Relaxed structures from a DFT study of a regular Ga-O bond near the interface of amorphous Al2O3 on amorphous InGa3Zn2O8

They can include metastable forms and reference structures, such as a clean host or a free molecule. Learned potentials proposed many of the starting structures, and made any amorphous part.

A reaction's end (Al52Ga30H2In10O158Zn20), relaxed in HSE06:
272
Lattice="11 0 0 0 11 0 0 0 25.3497" pbc="T T T"
Ga 8.365 3.931 0.207
O 7.896 9.367 0.182
O 0.275 9.887 0.262
In 2.527 3.881 0.381
O 5.638 7.129 0.643
Zn 7.624 0.337 0.732
Zn 3.56 0.701 0.671
Ga 5.546 5.222 0.942
Ga 9.586 9.068 0.906
Ga 3.408 7.287 0.975
O 3.68 5.439 1.117
O 8.923 5.487 1.138
O 5.78 3.202 1.188
In 10.954 6.18 1.227
O 1.501 7.701 1.165
H 5.559 9.821 1.322
H 5.458 9.088 1.398
O 8.971 2.854 1.592
Zn 10.929 2.875 1.647
O 0.314 0.987 1.72
O 2.945 2.313 1.682
O 3.207 10.191 1.804
Zn 1.401 9.666 1.889
O 8.982 10.521 2.139
O 6.371 0.442 2.229
O 9.866 7.793 2.316
O 0.688 4.489 2.359
Ga 6.074 2.168 2.635
O 3.921 7.807 2.722
O 5.974 5.525 2.788
Zn 8.279 6.41 2.763
Ga 10.275 0.388 3.132
O 7.235 8.001 3.117
Zn 8.729 3.688 3.277
Ga 5.595 7.298 3.335
Ga 2.822 2.04 3.47
Ga 3.813 9.926 3.49
In 7.277 10.01 3.48
O 0.354 9.843 3.597
O 4.651 2.571 3.857
Zn 4.753 4.606 3.917
O 0.933 6.747 3.894
O 7.285 2.526 3.974
Ga 10.682 8.083 3.962
Ga 1.236 4.838 4.083
O 2.864 0.403 4.21
O 9.995 1.847 4.275
O 8.702 5.257 4.307
Zn 2.79 7.153 4.277
O 5.4 9.754 4.376
O 1.745 2.98 4.577
O 3.08 5.23 4.665
O 2.936 8.934 5.004
O 8.612 10.69 4.951
Zn 1.567 10.352 5.123
Ga 8.292 1.535 5.21
O 5.103 7.225 5.15
Ga 5.469 2.482 5.567
O 5.886 4.288 5.634
O 10.004 8.032 5.635
O 0.505 4.711 5.828
Zn 10.693 2.916 5.874
Ga 4.588 8.854 5.967
O 6.622 1.165 6.096
In 7.8 4.981 6.201
Zn 4.788 5.879 6.437
O 8.748 2.856 6.51
In 2.423 3.88 6.52
Zn 10.729 6.351 6.593
O 4.037 2.466 6.74
In 9.108 9.591 6.712
O 0.555 10.304 6.709
O 4.525 10.444 6.98
O 7.084 9.191 7.228
Ga 6.292 10.831 7.368
O 0.952 2.482 7.455
O 9.169 5.726 7.471
O 1.308 7.077 7.484
O 3.599 5.103 7.743
O 6.296 6.023 7.668
Zn 1.485 0.605 7.782
O 4.207 8.052 7.778
Ga 0.839 8.765 7.797
O 8.861 0.269 8.102
Ga 4.434 1.937 8.447
In 8.043 2.223 8.502
O 10.098 8.851 8.484
O 6.118 1.179 8.689
Zn 2.85 6.704 8.715
Ga 3.855 9.791 8.66
In 6.168 7.838 8.781
O 3.149 0.743 8.881
O 2.031 9.541 8.909
Ga 5.447 4.845 8.961
O 7.119 3.997 9.071
Ga 0.369 2.75 9.227
Zn 8.774 5.134 9.243
O 9.651 3.228 9.547
O 5.472 9.714 9.621
O 0.259 0.883 9.71
O 4.481 3.312 9.654
Ga 9.594 10.955 9.809
O 1.597 3.962 9.866
Ga 9.485 7.923 9.937
O 4.853 6.308 9.977
O 7.765 7.333 9.983
Zn 1.938 0.058 10.371
O 10.041 6.244 10.388
Zn 6.293 0.255 10.56
O 8.216 1.028 10.575
O 2.079 6.917 10.638
Ga 3.078 3.356 10.84
O 9.789 9.487 11.002
In 0.71 5.405 11.211
O 2.985 9.795 11.34
O 2.45 1.751 11.52
In 9.163 2.605 11.696
Zn 7.851 6.314 11.752
Ga 4.453 6.362 11.782
Ga 2.201 8.277 11.907
O 5.334 1.015 12.078
O 10.981 3.555 12.077
O 3.578 4.663 12.053
O 8.191 4.451 12.151
O 6.089 6.905 12.43
Zn 3.696 0.137 12.539
O 10.31 1.063 12.824
Ga 1.088 1.53 12.809
Ga 9.865 9.107 12.858
O 3.504 7.465 12.985
O 8.511 7.846 12.973
O 0.636 8.328 13.004
O 0.667 5.651 13.311
Ga 6.207 1.846 13.426
O 1.994 0.054 13.522
O 8.049 2.098 13.625
Ga 6.756 8.238 13.558
O 6.01 3.653 13.704
Al 0.154 4.063 13.843
Zn 4.137 4.129 13.784
Al 7.838 4.086 13.842
O 6.579 10.03 13.8
O 1.379 2.798 14.046
Al 0.727 7.068 14.291
O 9.729 10.024 14.447
Ga 9.462 0.942 14.585
O 9.545 4.023 14.603
O 7.518 5.602 14.806
Al 3.768 7.501 14.829
O 4.227 5.706 15.025
O 5.54 1.352 15.133
O 5.797 7.61 15.108
O 3.418 9.302 15.101
Al 2.055 10.473 15.158
O 2.12 6.813 15.28
O 10.357 7.284 15.341
Al 6.503 10.835 15.335
O 3.333 3.433 15.52
Al 5.9 5.791 15.637
Al 8.797 6.494 15.741
Al 1.516 2.517 15.821
O 8.093 0.376 15.918
O 10.578 1.91 15.879
O 0.862 4.297 15.889
Al 2.564 5.134 15.863
O 2.339 0.961 16.049
Al 9.989 8.997 15.95
O 0.722 9.654 16.036
O 8.307 8.217 16.1
Al 4.837 2.699 16.175
Al 9.87 3.567 16.384
O 5.867 4.128 16.494
O 5.786 9.795 16.536
Al 4.121 9.35 16.749
Al 6.641 8.21 16.753
O 9.059 5.185 16.939
O 8.172 2.875 16.964
O 4.11 7.638 17.017
O 6.757 6.371 17.183
Al 7.391 4.424 17.365
Al 8.056 1.213 17.482
O 2.66 5.302 17.608
O 2.959 10.2 17.634
O 4.405 1.944 17.667
O 1.643 2.573 17.769
Al 1.214 9.627 17.767
Al 2.779 1.029 17.911
Al 2.94 6.973 18.147
O 10.282 9.124 18.099
O 10.427 3.481 18.194
O 1.488 7.964 18.235
O 6.636 0.612 18.341
Al 1.28 4.342 18.331
O 9.47 0.83 18.472
Al 0.03 1.813 18.524
O 6.939 8.528 18.48
O 0.996 0.219 18.574
O 0.218 5.741 18.589
Al 7.346 6.828 18.942
Al 9.565 5.067 18.95
Al 10.846 7.444 18.955
O 7.609 4.782 19.086
O 9.093 6.869 19.087
Al 5.237 1.543 19.21
Al 9.566 10.266 19.331
Al 6.474 10.046 19.409
O 4.801 9.355 19.62
O 3.493 0.934 19.664
O 3.553 6.796 19.772
O 6.067 2.897 20.132
O 1.973 4.253 20.063
O 6.049 6.428 20.088
O 0.577 1.902 20.239
O 8.077 10.11 20.214
Al 1.091 0.157 20.465
Al 6.24 4.688 20.52
O 5.803 0.451 20.625
Al 4.999 7.833 20.611
O 2.198 9.745 20.585
O 9.885 4.699 20.672
O 0.287 7.496 20.673
Al 3.877 10.467 20.668
Al 3.04 5.491 20.816
O 10.548 10.326 20.759
Al 1.403 3.036 21.235
O 4.458 4.576 21.373
Al 6.67 1.801 21.478
Al 0.146 5.825 21.525
Al 1.828 8.151 21.52
O 6.362 8.618 21.524
O 1.902 6.253 21.921
O 3.691 8.212 21.868
Al 7.715 9.584 21.87
O 8.344 2.344 21.969
O 7.279 4.871 22.022
Al 8.963 4.213 22.135
O 2.774 2.441 22.244
O 1.099 0.404 22.263
O 0.517 3.986 22.389
O 4.005 10.932 22.478
Al 4.226 3.369 22.645
Al 10.726 10.176 22.574
O 9.198 9.058 22.697
O 7.201 0.104 22.833
O 5.71 2.428 22.841
O 9.882 6.031 22.758
Al 2.57 0.817 23.031
O 0.915 8.829 23.026
Al 6.653 5.765 23.427
O 5.084 6.387 23.364
Al 8.53 1.357 23.453
Al 9.335 7.474 23.524
Al 4.299 7.905 23.465
Al 5.468 10.814 23.513
O 10.032 0.476 23.863
O 9.328 3.771 23.932
O 7.663 7.113 23.999
Al 0.09 3.97 24.057
O 5.487 9.134 24.084
O 4.11 3.467 24.404
O 2.974 8.017 24.633
O 2.146 0.551 24.683
Al 5.769 2.58 24.761
O 6.697 4.569 24.801
Al 1.13 8.385 24.765
O 5.164 0.851 24.911
O 7.587 1.902 24.858
O 0.968 5.146 25.014
O 10.348 7.693 24.969
Al 6.67 8.197 25.034
O 0.567 2.594 25.059
Al 0.436 0.747 25.208

A reaction's end (Al52Ga30H2In10O158Zn20), relaxed in HSE06:
272
Lattice="11 0 0 0 11 0 0 0 25.3497" pbc="T T T"
O 7.8 9.333 0.102
Ga 8.438 3.857 0.217
O 0.2 9.915 0.23
In 2.624 4.022 0.469
Zn 7.355 0.221 0.616
Zn 3.586 0.669 0.672
H 4.789 8.298 0.704
O 6.634 6.892 0.787
Ga 9.498 9.071 0.849
Ga 5.644 5.226 1.039
O 3.83 5.648 0.994
Ga 3.423 7.55 0.986
O 5.829 3.236 1.241
O 9.062 5.371 1.176
In 0.017 6.206 1.201
O 1.505 7.78 1.163
O 9.048 2.774 1.6
Zn 0 2.879 1.619
H 6.735 7.417 1.612
O 0.345 0.959 1.735
O 2.994 2.329 1.663
O 3.207 10.142 1.787
Zn 1.347 9.783 1.864
O 8.894 10.498 2.109
O 6.214 0.354 2.209
O 0.872 4.477 2.266
O 9.797 7.786 2.268
Ga 6.011 2.101 2.643
Zn 8.318 6.357 2.754
O 5.862 5.564 2.917
O 3.842 7.795 2.945
Ga 10.193 0.387 3.077
O 7.135 7.948 3.089
Zn 8.727 3.586 3.275
Ga 2.794 1.974 3.442
Ga 3.773 9.791 3.493
In 7.21 9.983 3.461
Ga 5.509 7.307 3.619
O 0.289 9.844 3.578
O 4.609 2.532 3.876
O 0.822 6.707 3.859
Ga 10.613 8.093 3.916
O 7.249 2.448 3.95
Zn 4.681 4.563 3.983
Ga 1.208 4.788 4.051
O 2.847 0.324 4.169
O 9.928 1.809 4.278
O 8.652 5.181 4.28
Zn 2.636 7.135 4.395
O 5.36 9.617 4.411
O 1.709 2.919 4.543
O 3.003 5.211 4.681
O 8.54 10.642 4.94
O 2.853 8.896 5.148
Zn 1.507 10.35 5.102
Ga 8.226 1.478 5.221
O 5.128 7.179 5.408
Ga 5.41 2.418 5.589
O 9.918 8.008 5.587
O 5.846 4.225 5.68
O 0.413 4.657 5.765
Zn 10.635 2.855 5.871
O 6.557 1.091 6.088
Ga 4.499 8.816 6.086
In 7.77 4.92 6.177
O 8.681 2.815 6.516
In 2.339 3.837 6.496
Zn 10.671 6.33 6.52
Zn 4.743 5.746 6.592
In 9.058 9.565 6.703
O 0.469 10.318 6.675
O 3.978 2.437 6.751
O 4.491 10.413 7.056
O 7.056 9.156 7.281
O 0.918 2.427 7.439
O 9.129 5.693 7.439
O 1.221 7.096 7.426
Ga 6.263 10.798 7.426
O 3.374 5.099 7.725
Zn 1.498 0.55 7.782
O 6.276 5.909 7.783
Ga 0.786 8.783 7.752
O 4.15 8.036 7.93
O 8.83 0.251 8.104
Ga 4.421 1.953 8.457
In 8.062 2.203 8.535
O 10.06 8.865 8.487
O 6.114 1.207 8.691
Zn 2.734 6.683 8.685
In 6.142 7.808 8.826
O 1.966 9.617 8.842
Ga 3.829 9.791 8.766
O 3.149 0.767 8.934
Ga 0.4 2.717 9.222
Ga 5.619 4.81 9.185
Zn 8.856 5.109 9.237
O 7.231 3.953 9.296
O 9.697 3.212 9.544
O 5.497 9.736 9.647
O 0.244 0.87 9.728
O 4.503 3.336 9.661
Ga 9.591 10.929 9.798
O 1.605 3.942 9.877
Ga 9.479 7.923 9.944
O 7.761 7.343 10.018
O 4.926 6.275 10.071
Zn 1.906 0.076 10.389
O 10.066 6.246 10.361
Zn 6.319 0.268 10.572
O 8.233 1.024 10.581
O 2.057 6.922 10.615
Ga 3.09 3.366 10.847
O 9.799 9.481 11.01
In 0.713 5.394 11.215
O 3.002 9.782 11.268
O 2.468 1.755 11.527
In 9.179 2.615 11.695
Zn 7.862 6.318 11.769
Ga 4.484 6.359 11.848
Ga 2.209 8.275 11.885
O 5.349 1.023 12.082
O 10.989 3.563 12.098
O 3.582 4.665 12.072
O 8.22 4.465 12.173
Zn 3.708 0.134 12.497
O 6.116 6.9 12.494
O 10.324 1.062 12.829
Ga 1.101 1.527 12.811
Ga 9.884 9.118 12.867
O 3.511 7.49 12.986
O 8.541 7.846 12.995
O 0.657 8.342 12.997
O 0.687 5.664 13.309
Ga 6.227 1.846 13.432
O 2.017 0.035 13.492
O 8.068 2.104 13.63
Ga 6.793 8.248 13.589
O 6.029 3.655 13.706
Zn 4.155 4.115 13.791
O 6.608 10.041 13.81
Al 0.183 4.078 13.867
Al 7.856 4.091 13.854
O 1.408 2.798 14.034
Al 0.749 7.083 14.286
O 9.739 10.03 14.459
Ga 9.477 0.948 14.59
O 9.561 4.04 14.614
O 7.532 5.602 14.828
Al 3.789 7.521 14.843
O 4.245 5.719 15.011
O 5.559 1.359 15.139
O 5.822 7.622 15.132
O 3.463 9.322 15.101
Al 2.09 10.477 15.14
O 2.14 6.833 15.28
O 10.382 7.291 15.343
Al 6.523 10.844 15.345
O 3.354 3.442 15.517
Al 5.912 5.806 15.646
Al 8.826 6.496 15.736
Al 1.538 2.531 15.806
O 0.884 4.317 15.838
Al 2.581 5.146 15.841
O 8.108 0.394 15.927
O 10.598 1.927 15.875
O 2.355 0.973 16.025
Al 10.012 9.002 15.961
O 0.754 9.653 16.01
O 8.329 8.213 16.108
Al 4.857 2.708 16.174
Al 9.872 3.571 16.383
O 5.874 4.141 16.501
O 5.819 9.802 16.55
Al 6.671 8.219 16.771
Al 4.154 9.364 16.761
O 8.179 2.894 16.969
O 9.078 5.199 16.951
O 4.114 7.647 17
O 6.763 6.375 17.206
Al 7.399 4.447 17.369
Al 8.054 1.23 17.492
O 2.673 5.306 17.586
O 2.972 10.218 17.611
O 4.416 1.95 17.66
O 1.667 2.592 17.745
Al 1.236 9.637 17.737
Al 2.79 1.042 17.887
Al 2.944 6.976 18.122
O 10.296 9.14 18.061
O 10.457 3.499 18.176
O 1.504 7.98 18.231
Al 1.319 4.348 18.342
O 6.647 0.634 18.367
O 9.5 0.861 18.437
O 1.017 0.228 18.544
Al 0.055 1.828 18.495
O 6.957 8.528 18.504
O 0.259 5.747 18.601
Al 9.595 5.075 18.932
Al 10.867 7.455 18.949
Al 7.371 6.832 18.957
O 7.621 4.79 19.097
O 9.12 6.875 19.079
Al 5.246 1.552 19.202
Al 9.603 10.304 19.293
Al 6.483 10.009 19.492
O 4.759 9.383 19.551
O 3.471 0.962 19.655
O 3.595 6.779 19.727
O 2.048 4.255 20.063
O 6.081 6.445 20.125
O 0.619 1.923 20.201
O 6.035 2.919 20.155
O 8.127 10.216 20.195
Al 1.145 0.175 20.432
Al 6.278 4.7 20.53
Al 4.997 7.862 20.532
O 5.768 0.463 20.63
O 9.912 4.697 20.648
O 2.24 9.749 20.61
Al 3.903 10.511 20.65
O 0.3 7.5 20.664
O 10.6 10.346 20.706
Al 3.082 5.519 20.826
Al 1.45 3.029 21.222
O 6.392 8.77 21.318
Al 6.688 1.8 21.48
O 4.507 4.684 21.51
Al 0.191 5.804 21.489
Al 1.827 8.162 21.529
O 3.752 8.123 21.849
Al 7.753 9.664 21.839
O 8.356 2.389 21.936
O 1.921 6.266 21.902
O 7.297 4.873 22.03
Al 9.003 4.225 22.12
O 1.114 0.454 22.228
O 2.809 2.455 22.255
O 0.556 3.977 22.365
Al 10.728 10.24 22.523
O 3.998 10.953 22.472
O 9.222 9.117 22.645
Al 4.245 3.375 22.678
O 9.96 6.001 22.743
O 7.226 0.187 22.786
O 5.71 2.402 22.849
Al 2.568 0.83 23.036
O 0.846 8.861 22.974
Al 9.445 7.508 23.413
Al 8.579 1.459 23.454
Al 6.733 5.753 23.458
Al 4.248 8.034 23.506
Al 5.488 10.932 23.467
O 10.05 0.522 23.811
O 5.332 6.704 23.823
O 7.776 7.141 23.756
O 9.371 3.716 23.905
Al 0.148 3.958 24.043
O 5.517 9.244 23.975
O 4.156 3.514 24.431
O 2.82 8.072 24.487
O 2.15 0.527 24.684
Al 1.08 8.442 24.729
Al 5.816 2.648 24.78
O 6.752 4.519 24.792
Al 6.649 8.096 24.776
O 5.218 0.891 24.936
O 7.602 1.919 24.87
O 10.345 7.7 24.937
O 0.565 2.577 25.049
O 1.027 5.143 24.99
Al 0.426 0.758 25.185
